Relaxed structures from a DFT study of Pt(PF3)4 adsorbed on α-cristobalite SiO2(101) with 4.9 single silanols per nm²

They can include metastable forms and reference structures, such as a clean host or a free molecule. Learned potentials proposed many of the starting structures, and made any amorphous part.

A slab (F12H16O64P4PtSi32), relaxed in r2SCAN+rVV10 with the first 40 atoms held:
129
Lattice="12.8567 0 0 -2.0524 12.6918 0 0 0 29" pbc="T T F"
H 7.08 2.814 5
H 3.353 5.987 5
H -0.375 9.16 5
H 8.755 12.333 5
H 1.73 0.184 5.474
H 10.859 3.357 5.474
H 7.132 6.53 5.474
H 3.405 9.703 5.474
O 5.86 1.102 6.332
O 2.133 4.275 6.332
O 11.262 7.448 6.332
O 7.535 10.621 6.332
Si 6.589 2.542 6.355
Si 2.862 5.715 6.355
Si -0.866 8.888 6.355
Si 8.264 12.061 6.355
Si 2.254 0.294 6.843
O 9.267 0.518 6.773
Si 11.383 3.467 6.843
O 5.539 3.691 6.773
Si 7.656 6.64 6.843
O 1.812 6.864 6.773
Si 3.929 9.813 6.843
O 10.941 10.037 6.773
O 0 2.816 6.898
O 9.129 5.989 6.898
O 5.402 9.162 6.898
O 1.675 12.335 6.898
Si 5.232 0.017 7.345
O 2.383 1.84 7.29
Si 1.505 3.19 7.345
O 11.512 5.013 7.29
Si 10.634 6.363 7.345
O 7.785 8.186 7.29
Si 6.907 9.536 7.345
O 4.058 11.358 7.29
O 7.806 2.577 7.414
O 4.078 5.75 7.414
O 0.351 8.923 7.414
O 9.48 12.096 7.414
Si 9.106 1.717 7.854
O 10.406 2.675 7.864
Si 5.379 4.894 7.855
O 6.681 5.848 7.863
Si 1.649 8.065 7.852
O 2.952 9.019 7.864
Si 10.779 11.238 7.852
O -0.775 12.192 7.864
O 5.233 0.646 8.834
O 1.522 3.83 8.824
O 10.651 7.015 8.82
O 6.949 10.179 8.819
O 1.45 7.488 9.348
O 10.575 10.663 9.348
O 8.922 1.133 9.351
O 5.194 4.344 9.364
O 9.188 5.365 10.234
O 5.443 8.536 10.209
Si 6.248 9.942 10.243
Si 4.568 0.429 10.286
O 0.052 2.183 10.252
Si 0.842 3.597 10.263
Si 9.974 6.782 10.26
O 1.707 11.717 10.29
O 5.236 11.167 10.534
O 3.584 1.662 10.628
O -0.173 4.813 10.584
O 8.957 7.99 10.596
Si 9.383 1.361 10.888
Si 5.659 4.572 10.901
Si 1.916 7.708 10.884
Si 11.043 10.879 10.884
O 3.391 7.103 11.129
O -0.35 10.251 11.126
O 10.853 0.763 11.167
O 9.486 2.934 11.229
O 7.127 3.965 11.164
O 2.036 9.276 11.247
O -1.683 12.445 11.249
O 5.774 6.14 11.28
O 5.739 0.43 11.406
Si 12.405 1.134 11.39
O 1.999 3.626 11.393
Si 8.681 4.323 11.375
O 11.134 6.8 11.388
Si 4.929 7.511 11.363
O 7.382 9.953 11.394
Si 1.188 10.643 11.396
Si -0.405 5.929 11.737
Si 8.717 9.107 11.748
Si 5.015 12.252 11.715
O 8.324 0.575 11.834
Si 3.335 2.793 11.764
O 4.6 3.796 11.846
O 0.868 6.922 11.834
O 9.978 10.114 11.832
O 8.948 4.994 12.837
O 5.126 8.251 12.806
O -0.203 1.806 12.854
O 1.365 11.269 12.884
H 9.868 4.976 13.141
O -0.771 5.198 13.148
H 4.917 10.505 13.124
O 4.739 11.456 13.111
H 0.703 1.751 13.188
O 2.972 2.12 13.198
H 6.01 8.206 13.195
O 8.382 8.385 13.168
H -0.374 4.339 13.327
H 8.769 7.519 13.336
H 2.25 11.241 13.265
H 3.557 1.452 13.567
F 7.404 2.617 13.96
F 7.976 11.52 14.015
F 9.733 2.204 14.083
F 5.068 0.542 14.829
P 8.47 2.148 14.996
F 6.463 9.992 14.986
P 7.2 11.322 15.351
F 3.389 11.054 15.635
F 8.682 3.503 15.735
P 3.852 12.51 15.951
Pt 8.054 0.315 16.183
F 8.355 10.703 16.192
F 4.926 0.095 17.133
P 8.554 0.664 18.319
F 9.109 2.055 18.753
F 7.581 12.466 19.005
F 7.438 0.528 19.398

A slab (F12H16O64P4PtSi32), relaxed in r2SCAN+rVV10 with the first 40 atoms held:
129
Lattice="12.8567 0 0 -2.0524 12.6918 0 0 0 29" pbc="T T F"
H 7.08 2.814 5
H 3.353 5.987 5
H -0.375 9.16 5
H 8.755 12.333 5
H 1.73 0.184 5.474
H 10.859 3.357 5.474
H 7.132 6.53 5.474
H 3.405 9.703 5.474
O 5.86 1.102 6.332
O 2.133 4.275 6.332
O 11.262 7.448 6.332
O 7.535 10.621 6.332
Si 6.589 2.542 6.355
Si 2.862 5.715 6.355
Si -0.866 8.888 6.355
Si 8.264 12.061 6.355
Si 2.254 0.294 6.843
O 9.267 0.518 6.773
Si 11.383 3.467 6.843
O 5.539 3.691 6.773
Si 7.656 6.64 6.843
O 1.812 6.864 6.773
Si 3.929 9.813 6.843
O 10.941 10.037 6.773
O 0 2.816 6.898
O 9.129 5.989 6.898
O 5.402 9.162 6.898
O 1.675 12.335 6.898
Si 5.232 0.017 7.345
O 2.383 1.84 7.29
Si 1.505 3.19 7.345
O 11.512 5.013 7.29
Si 10.634 6.363 7.345
O 7.785 8.186 7.29
Si 6.907 9.536 7.345
O 4.058 11.358 7.29
O 7.806 2.577 7.414
O 4.078 5.75 7.414
O 0.351 8.923 7.414
O 9.48 12.096 7.414
Si 10.776 11.237 7.849
Si 9.108 1.718 7.853
O 10.407 2.676 7.863
Si 5.379 4.894 7.856
O 6.681 5.848 7.862
Si 1.649 8.065 7.853
O 2.953 9.019 7.865
O -0.774 12.188 7.865
O 5.238 0.625 8.842
O 1.531 3.83 8.824
O 10.662 7.017 8.818
O 6.947 10.176 8.82
O 10.542 10.662 9.339
O 8.935 1.139 9.351
O 5.196 4.344 9.366
O 1.442 7.502 9.354
O 0.106 2.143 10.245
O 9.203 5.351 10.214
O 5.455 8.529 10.219
Si 4.598 0.412 10.307
Si 0.866 3.573 10.266
Si 9.987 6.767 10.255
Si 6.26 9.936 10.252
O 1.716 11.71 10.328
O 3.614 1.648 10.64
O -0.17 4.768 10.597
O 8.966 7.967 10.599
O 5.25 11.159 10.555
Si 9.412 1.368 10.884
Si 5.671 4.566 10.901
Si 1.914 7.69 10.892
Si 11.04 10.847 10.867
O -0.353 10.191 11.039
O 7.143 3.959 11.148
O 3.394 7.091 11.108
O 10.882 0.763 11.15
O 9.516 2.939 11.233
O 5.781 6.133 11.286
O 2.017 9.249 11.314
O -1.665 12.406 11.26
O 5.773 0.409 11.418
Si 12.437 1.107 11.385
O 2.026 3.615 11.392
Si 8.695 4.319 11.364
O 11.148 6.774 11.382
Si 4.929 7.501 11.364
O 7.405 9.938 11.392
Si 1.164 10.62 11.388
Si -0.4 5.893 11.74
Si 5.062 12.252 11.737
O 8.356 0.593 11.832
Si 3.359 2.781 11.771
O 0.878 6.881 11.837
Si 8.728 9.081 11.754
O 9.997 10.08 11.837
O 4.622 3.788 11.853
O -0.171 1.784 12.847
O 8.951 5.01 12.82
O 5.084 8.234 12.815
O 1.325 11.318 12.848
H 9.866 4.98 13.139
H 4.759 10.532 13.133
H 0.739 1.746 13.174
O 2.994 2.103 13.203
O -0.769 5.174 13.155
H 5.968 8.247 13.206
O 8.401 8.354 13.172
O 4.929 11.483 13.16
H -0.394 4.303 13.327
H 8.718 7.452 13.295
H 3.571 1.414 13.547
H 1.351 10.758 13.627
F 7.433 2.613 13.966
F 7.972 11.469 14.022
F 9.757 2.184 14.1
F 5.088 0.587 14.793
P 8.488 2.128 15.006
F 6.482 9.942 15.042
P 7.199 11.292 15.362
F 3.361 11.067 15.541
F 8.705 3.479 15.752
P 3.846 12.511 15.897
Pt 8.049 0.295 16.182
F 8.368 10.713 16.214
F 4.906 0.071 17.076
P 8.515 0.623 18.326
F 9.059 2.011 18.783
F 7.534 12.421 19.023
F 7.383 0.474 19.389

A slab (F12H16O64P4PtSi32), relaxed in r2SCAN+rVV10 with the first 40 atoms held:
129
Lattice="12.8567 0 0 -2.0524 12.6918 0 0 0 29" pbc="T T F"
H 7.08 2.814 5
H 3.353 5.987 5
H -0.375 9.16 5
H 8.755 12.333 5
H 1.73 0.184 5.474
H 10.859 3.357 5.474
H 7.132 6.53 5.474
H 3.405 9.703 5.474
O 5.86 1.102 6.332
O 2.133 4.275 6.332
O 11.262 7.448 6.332
O 7.535 10.621 6.332
Si 6.589 2.542 6.355
Si 2.862 5.715 6.355
Si -0.866 8.888 6.355
Si 8.264 12.061 6.355
Si 2.254 0.294 6.843
O 9.267 0.518 6.773
Si 11.383 3.467 6.843
O 5.539 3.691 6.773
Si 7.656 6.64 6.843
O 1.812 6.864 6.773
Si 3.929 9.813 6.843
O 10.941 10.037 6.773
O 0 2.816 6.898
O 9.129 5.989 6.898
O 5.402 9.162 6.898
O 1.675 12.335 6.898
Si 5.232 0.017 7.345
O 2.383 1.84 7.29
Si 1.505 3.19 7.345
O 11.512 5.013 7.29
Si 10.634 6.363 7.345
O 7.785 8.186 7.29
Si 6.907 9.536 7.345
O 4.058 11.358 7.29
O 7.806 2.577 7.414
O 4.078 5.75 7.414
O 0.351 8.923 7.414
O 9.48 12.096 7.414
Si 9.106 1.72 7.851
O 10.407 2.676 7.863
Si 5.378 4.89 7.85
O 6.678 5.849 7.863
Si 1.653 8.065 7.854
O 2.953 9.022 7.863
Si 10.78 11.239 7.853
O -0.774 12.193 7.863
O 5.246 0.655 8.826
O 1.528 3.84 8.818
O 10.645 7.001 8.827
O 6.901 10.175 8.827
O 8.923 1.146 9.349
O 5.19 4.288 9.336
O 1.478 7.493 9.355
O 10.587 10.675 9.355
O 0.05 2.181 10.216
Si 0.838 3.596 10.25
Si 4.568 0.421 10.267
O 9.143 5.383 10.253
Si 9.962 6.78 10.269
O 5.44 8.557 10.295
Si 6.235 9.968 10.278
O 1.738 11.692 10.254
O 3.541 1.626 10.591
O -0.182 4.806 10.571
O 8.971 8.011 10.597
O 5.238 11.192 10.616
Si 9.393 1.386 10.881
Si 5.648 4.518 10.873
Si 1.925 7.704 10.9
Si 11.06 10.896 10.89
O -0.33 10.279 11.139
O 10.857 0.769 11.151
O 9.516 2.958 11.228
O 7.115 3.909 11.15
O 5.77 6.093 11.196
O 3.391 7.096 11.188
O 2.038 9.269 11.279
O -1.674 12.463 11.26
O 5.722 0.461 11.399
Si 12.405 1.15 11.37
O 1.987 3.608 11.386
Si 8.656 4.316 11.38
O 11.118 6.773 11.402
Si 4.947 7.465 11.395
O 7.411 9.998 11.389
Si 1.216 10.652 11.391
Si 3.313 2.751 11.738
Si -0.409 5.911 11.735
Si 8.731 9.133 11.743
O 8.33 0.628 11.834
O 4.58 3.75 11.814
O 0.852 6.919 11.82
O 10.003 10.125 11.842
Si 5.008 12.322 11.76
O -0.214 1.856 12.822
O 8.877 4.973 12.855
O 5.207 8.051 12.891
O 1.431 11.337 12.853
O -0.726 5.162 13.147
H 6.137 8.159 13.146
H 0.69 1.811 13.165
O 2.973 2.031 13.16
H -0.41 4.255 13.247
H 9.782 4.944 13.193
O 8.354 8.43 13.161
O 4.672 11.652 13.201
H 3.36 1.164 13.321
H 2.297 11.204 13.261
H 8.748 7.582 13.387
H 5.285 11.021 13.588
F 2.445 5.226 13.838
F 5.812 4.879 14.195
F 1.218 7.04 14.731
F 3.147 9.553 14.875
F 7.09 6.677 15.024
P 2.269 5.989 15.186
F 5.461 9.58 15.327
P 5.899 5.767 15.469
F 1.302 4.983 15.879
P 4.153 8.919 15.889
Pt 4.063 6.735 16.271
F 6.705 4.787 16.372
F 3.921 9.916 17.065
P 3.885 6.302 18.442
F 2.633 5.534 18.965
F 4.978 5.44 19.142
F 3.855 7.485 19.457

A slab (F12H16O64P4PtSi32), relaxed in r2SCAN+rVV10 with the first 40 atoms held:
129
Lattice="12.8567 0 0 -2.0524 12.6918 0 0 0 29" pbc="T T F"
H 7.08 2.814 5
H 3.353 5.987 5
H -0.375 9.16 5
H 8.755 12.333 5
H 1.73 0.184 5.474
H 10.859 3.357 5.474
H 7.132 6.53 5.474
H 3.405 9.703 5.474
O 5.86 1.102 6.332
O 2.133 4.275 6.332
O 11.262 7.448 6.332
O 7.535 10.621 6.332
Si 6.589 2.542 6.355
Si 2.862 5.715 6.355
Si -0.866 8.888 6.355
Si 8.264 12.061 6.355
Si 2.254 0.294 6.843
O 9.267 0.518 6.773
Si 11.383 3.467 6.843
O 5.539 3.691 6.773
Si 7.656 6.64 6.843
O 1.812 6.864 6.773
Si 3.929 9.813 6.843
O 10.941 10.037 6.773
O 0 2.816 6.898
O 9.129 5.989 6.898
O 5.402 9.162 6.898
O 1.675 12.335 6.898
Si 5.232 0.017 7.345
O 2.383 1.84 7.29
Si 1.505 3.19 7.345
O 11.512 5.013 7.29
Si 10.634 6.363 7.345
O 7.785 8.186 7.29
Si 6.907 9.536 7.345
O 4.058 11.358 7.29
O 7.806 2.577 7.414
O 4.078 5.75 7.414
O 0.351 8.923 7.414
O 9.48 12.096 7.414
Si 9.106 1.717 7.853
O 10.406 2.675 7.864
Si 5.378 4.894 7.855
O 6.681 5.848 7.863
Si 1.65 8.065 7.852
O 2.953 9.02 7.863
Si 10.779 11.237 7.853
O -0.775 12.193 7.863
O 5.232 0.652 8.83
O 1.52 3.835 8.822
O 10.644 7.006 8.825
O 6.951 10.18 8.818
O 8.919 1.131 9.348
O 10.584 10.659 9.349
O 5.19 4.343 9.363
O 1.456 7.491 9.35
O 0.045 2.196 10.249
O 5.449 8.538 10.215
Si 6.248 9.947 10.242
Si 4.565 0.435 10.281
Si 0.836 3.61 10.26
O 9.169 5.375 10.26
Si 9.966 6.785 10.267
O 1.705 11.724 10.283
O 5.231 11.17 10.526
O 3.578 1.667 10.622
O -0.176 4.827 10.58
O 8.959 8.005 10.594
Si 9.38 1.363 10.884
Si 5.651 4.569 10.902
Si 1.919 7.717 10.886
Si 11.047 10.884 10.886
O 3.393 7.114 11.14
O -0.346 10.263 11.147
O 10.852 0.77 11.16
O 9.48 2.936 11.222
O 7.114 3.953 11.168
O 2.038 9.286 11.247
O -1.681 12.455 11.234
O 5.772 6.137 11.278
O 5.738 0.438 11.399
Si 12.404 1.141 11.382
O 1.991 3.635 11.391
Si 8.666 4.316 11.388
O 11.127 6.804 11.395
Si 4.935 7.513 11.369
O 7.383 9.971 11.394
Si 1.196 10.655 11.4
Si -0.407 5.939 11.739
Si 8.715 9.12 11.748
Si 5.011 12.255 11.707
O 8.327 0.569 11.829
Si 3.323 2.796 11.759
O 4.585 3.801 11.846
O 0.865 6.934 11.833
O 9.978 10.125 11.836
O 5.146 8.248 12.814
O -0.199 1.799 12.852
O 8.917 4.966 12.861
O 1.395 11.294 12.881
H 4.945 10.517 13.112
O 4.714 11.457 13.098
H 0.711 1.752 13.177
O 2.953 2.113 13.188
H 9.827 4.917 13.186
O -0.759 5.206 13.15
H 6.038 8.205 13.187
O 8.364 8.397 13.163
H 2.289 11.279 13.245
H -0.333 4.363 13.341
H 8.777 7.548 13.352
H 3.5 1.397 13.525
F 6.611 2.27 13.852
F 9.917 2.03 13.987
F 8.415 12.419 14.063
F 5.098 0.737 14.795
P 9.912 0.842 14.997
P 6.382 1.548 15.215
F 6.303 10.041 15.176
F 11.23 1.186 15.75
F 4.09 10.516 15.827
F 5.653 2.705 15.958
Pt 8.062 0.471 16.181
P 5.538 10.987 16.159
F 5.744 10.154 17.459
P 8.371 1.158 18.27
F 9.746 1.769 18.677
F 7.455 2.28 18.846
F 8.231 0.138 19.441
